Relaxed crystal structures

SmVO4 (I41/amd), relaxed in r2SCAN:
{"group": "I4_1/amd", "origin": 2, "cell": {"a": 7.277, "c": 6.374}, "sites": [["Sm", "4a", 0, 0.75, 0.125], ["V", "4b", 0, 0.25, 0.375], ["O", "16h", 0, 0.431, 0.2042]]}

Sm2Bi4O9 (P2), relaxed in r2SCAN:
{"group": "P2", "cell": {"a": 5.59, "b": 5.599, "c": 8.656, "beta": 105.62}, "sites": [["Sm", "1a", 0, 0, 0], ["Sm", "1c", 0.5, 0.4834, 0], ["Bi", "2e", 0.1325, 0.4994, 0.2943], ["Bi", "2e", 0.3313, 0.9728, 0.6822], ["O", "1b", 0, 0.8494, 0.5], ["O", "2e", 0.1763, 0.7313, 0.8327], ["O", "2e", 0.1858, 0.2324, 0.8135], ["O", "2e", 0.2841, 0.2681, 0.1501], ["O", "2e", 0.3299, 0.749, 0.1798]]}

Sm2Bi4O9 (P2), relaxed in HSE06:
{"group": "P2", "cell": {"a": 5.589, "b": 5.596, "c": 8.744, "beta": 106.02}, "sites": [["Sm", "1a", 0, 0, 0], ["Sm", "1c", 0.5, 0.4844, 0], ["Bi", "2e", 0.1361, 0.4994, 0.2887], ["Bi", "2e", 0.3251, 0.9722, 0.6855], ["O", "1b", 0, 0.8594, 0.5], ["O", "2e", 0.1745, 0.732, 0.8323], ["O", "2e", 0.1829, 0.2332, 0.8138], ["O", "2e", 0.2829, 0.2707, 0.1469], ["O", "2e", 0.3288, 0.7485, 0.1765]]}

Sm2Bi4O9 (P2), relaxed in r2SCAN:
{"group": "P2", "cell": {"a": 6.798, "b": 3.952, "c": 9.209, "beta": 103.46}, "sites": [["Sm", "1a", 0, 0, 0], ["Sm", "1c", 0.5, 0.4967, 0], ["Bi", "2e", 0.761, -0.0027, 0.3311], ["Bi", "2e", 0.2841, 0.472, 0.3375], ["O", "2e", 0.6911, -0.0066, 0.0981], ["O", "2e", 0.2031, 0.4996, 0.0982], ["O", "2e", 0.0798, 1.0283, 0.2815], ["O", "2e", 0.5958, 0.4927, 0.2798], ["O", "1d", 0.5, 0.0581, 0.5]]}

Sm2Bi4O9 (P2/m), relaxed in r2SCAN:
{"group": "P2/m", "cell": {"a": 5.608, "b": 5.602, "c": 8.626, "beta": 104.42}, "sites": [["Sm", "1a", 0, 0, 0], ["Sm", "1e", 0.5, 0.5, 0], ["Bi", "2m", 0.3365, 0, 0.685], ["Bi", "2n", 0.1266, 0.5, 0.2914], ["O", "1c", 0, 0, 0.5], ["O", "4o", 0.1882, 0.2528, 0.823], ["O", "4o", 0.2985, 0.2592, 0.1631]]}

Sm2Bi4O9 (P21212), no spin, relaxed in r2SCAN:
{"group": "P2_12_12", "cell": {"a": 5.589, "b": 16.653, "c": 5.596}, "sites": [["Sm", "4c", 0.2081, 0.2496, 0.7578], ["Bi", "4c", 0.2194, 0.1021, 0.2594], ["Bi", "4c", 0.7451, 0.0922, 0.7363], ["O", "2a", 0, 0, 0.6226], ["O", "4c", 0.9592, 0.1659, 0.4932], ["O", "4c", 0.9489, 0.1565, 1.0003], ["O", "4c", 0.4327, 0.1737, 0.025], ["O", "4c", 0.4589, 0.161, 0.5064]]}

Sm2Bi4O9 (Ibam), no spin, relaxed in r2SCAN:
{"group": "Ibam", "cell": {"a": 10.95, "b": 16.895, "c": 5.65}, "sites": [["Sm", "8j", 0.1158, 0.0805, 0], ["Bi", "8j", 0.1298, 0.7684, 0], ["Bi", "8j", 0.15, 0.4171, 0], ["O", "4a", 0, 0, 0.25], ["O", "8f", 0.2647, 0, 0.25], ["O", "8g", 0, 0.1691, 0.25], ["O", "16k", 0.2489, 0.3392, 0.2304]]}

Sm2Bi4O9 (Ibam), relaxed in r2SCAN:
{"group": "Ibam", "cell": {"a": 10.954, "b": 16.895, "c": 5.65}, "sites": [["Sm", "8j", 0.1157, 0.0805, 0], ["Bi", "8j", 0.1298, 0.7684, 0], ["Bi", "8j", 0.1502, 0.4171, 0], ["O", "4a", 0, 0, 0.25], ["O", "8f", 0.2645, 0, 0.25], ["O", "8g", 0, 0.1692, 0.25], ["O", "16k", 0.249, 0.3392, 0.2304]]}

Sm2Bi4O9 (Ibam), relaxed in LDA:
{"group": "Ibam", "cell": {"a": 10.44, "b": 16.701, "c": 5.585}, "sites": [["Sm", "8j", 0.1197, 0.08, 0], ["Bi", "8j", 0.1318, 0.7676, 0], ["Bi", "8j", 0.1366, 0.4171, 0], ["O", "4a", 0, 0, 0.25], ["O", "8f", 0.2726, 0, 0.25], ["O", "8g", 0, 0.167, 0.25], ["O", "16k", 0.2388, 0.3387, 0.233]]}

Sm2Bi4O9 (P21212), relaxed in r2SCAN:
{"group": "P2_12_12", "cell": {"a": 5.588, "b": 16.661, "c": 5.596}, "sites": [["Sm", "4c", 0.21, 0.2496, 0.7581], ["Bi", "4c", 0.2208, 0.1021, 0.2596], ["Bi", "4c", 0.7465, 0.0922, 0.7356], ["O", "2a", 0, 0, 0.6177], ["O", "4c", 0.9616, 0.1662, 0.4931], ["O", "4c", 0.9505, 0.1564, 0.0002], ["O", "4c", 0.4338, 0.174, 0.0259], ["O", "4c", 0.4617, 0.1607, 0.5071]]}

LaSm3Bi8O18 (P2), relaxed in r2SCAN:
{"group": "P2", "cell": {"a": 11.225, "b": 5.636, "c": 8.668, "beta": 105.59}, "sites": [["La", "1a", 0, 0, 0], ["Sm", "1c", 0.5, 0.002, 0], ["Sm", "2e", 0.2514, 0.4846, 0.0001], ["Bi", "2e", 0.0664, 0.501, 0.2974], ["Bi", "2e", 0.5659, 0.5013, 0.2925], ["Bi", "2e", 0.1663, 0.9724, 0.6809], ["Bi", "2e", 0.6636, 0.9734, 0.6813], ["O", "1b", 0, 0.8557, 0.5], ["O", "1d", 0.5, 0.8475, 0.5], ["O", "2e", 0.0903, 0.7262, 0.8287], ["O", "2e", 0.5883, 0.7329, 0.833], ["O", "2e", 0.095, 0.236, 0.8087], ["O", "2e", 0.5925, 0.233, 0.814], ["O", "2e", 0.1434, 0.2757, 0.1528], ["O", "2e", 0.6412, 0.2709, 0.1488], ["O", "2e", 0.1678, 0.7482, 0.1864], ["O", "2e", 0.6635, 0.751, 0.1784]]}

LaSm3Bi8O18 (Cm), relaxed in r2SCAN:
{"group": "Im", "cell": {"a": 10.944, "b": 5.685, "c": 16.943, "beta": 89.84}, "sites": [["La", "2a", 0.118, 0, 0.082], ["Sm", "2a", 0.8825, 0, 0.9206], ["Sm", "2a", 0.3822, 0, 0.5822], ["Sm", "2a", 0.6151, 0, 0.42], ["Bi", "2a", 0.1283, 0, 0.7695], ["Bi", "2a", 0.8678, 0, 0.2329], ["Bi", "2a", 0.3699, 0, 0.2703], ["Bi", "2a", 0.6314, 0, 0.7333], ["Bi", "2a", 0.1491, 0, 0.4189], ["Bi", "2a", 0.8534, 0, 0.5834], ["Bi", "2a", 0.3509, 0, 0.9161], ["Bi", "2a", 0.6485, 0, 0.0841], ["O", "4b", 0.9974, 0.2528, 1.0001], ["O", "4b", 0.2692, 0.2544, 0.9991], ["O", "4b", 0.7337, 0.2499, 0.0014], ["O", "4b", 0.998, 0.2546, 0.1726], ["O", "4b", -0.0006, 0.2497, 0.8321], ["O", "4b", 0.2478, 0.2296, 0.341], ["O", "4b", 0.7557, 0.2275, 0.6629], ["O", "4b", 0.7498, 0.2708, 0.3397], ["O", "4b", 0.2474, 0.2707, 0.6615]]}

LaSm3Bi8O18 (P1), relaxed in r2SCAN:
{"group": "P1", "cell": {"a": 6.844, "b": 3.973, "c": 18.473, "alpha": 89.93, "beta": 103.51, "gamma": 89.89}, "sites": [["La", "1a", 0, 0, 0.004], ["Sm", "1a", 0.4853, 0.4995, 0.9916], ["Sm", "1a", 0.5, 0.5034, 0.5039], ["Sm", "1a", -0.0151, 0.0028, 0.4926], ["Bi", "1a", 0.7494, 0.9989, 0.1622], ["Bi", "1a", 0.235, 1.0036, 0.3358], ["Bi", "1a", 0.2878, 0.47, 0.1705], ["Bi", "1a", 0.7044, 0.4769, 0.3289], ["Bi", "1a", 0.2485, 0.5012, 0.6598], ["Bi", "1a", 0.7315, 0.5004, 0.8322], ["Bi", "1a", 0.7825, 0.9716, 0.6674], ["Bi", "1a", 0.2039, 0.9736, 0.8256], ["O", "1a", 0.6704, 0.9936, 0.0452], ["O", "1a", 0.3096, 0.999, 0.4523], ["O", "1a", 0.2112, 0.5006, 0.0505], ["O", "1a", 0.7803, 0.504, 0.4469], ["O", "1a", 0.0708, 0.0438, 0.1437], ["O", "1a", 0.9127, 0.0348, 0.3569], ["O", "1a", 0.5907, 0.4909, 0.1383], ["O", "1a", 0.3965, 0.498, 0.3583], ["O", "1a", 0.4916, 0.0629, 0.2481], ["O", "1a", 0.1743, 0.4973, 0.543], ["O", "1a", 0.7999, 0.4958, 0.9489], ["O", "1a", 0.7044, 0.0035, 0.5486], ["O", "1a", 0.2858, 0.0008, 0.944], ["O", "1a", 0.5689, 0.5388, 0.6382], ["O", "1a", 0.4103, 0.5292, 0.8536], ["O", "1a", 0.0883, 0.9955, 0.6361], ["O", "1a", 0.8947, 0.995, 0.8541], ["O", "1a", -0.0099, 0.5588, 0.744]]}
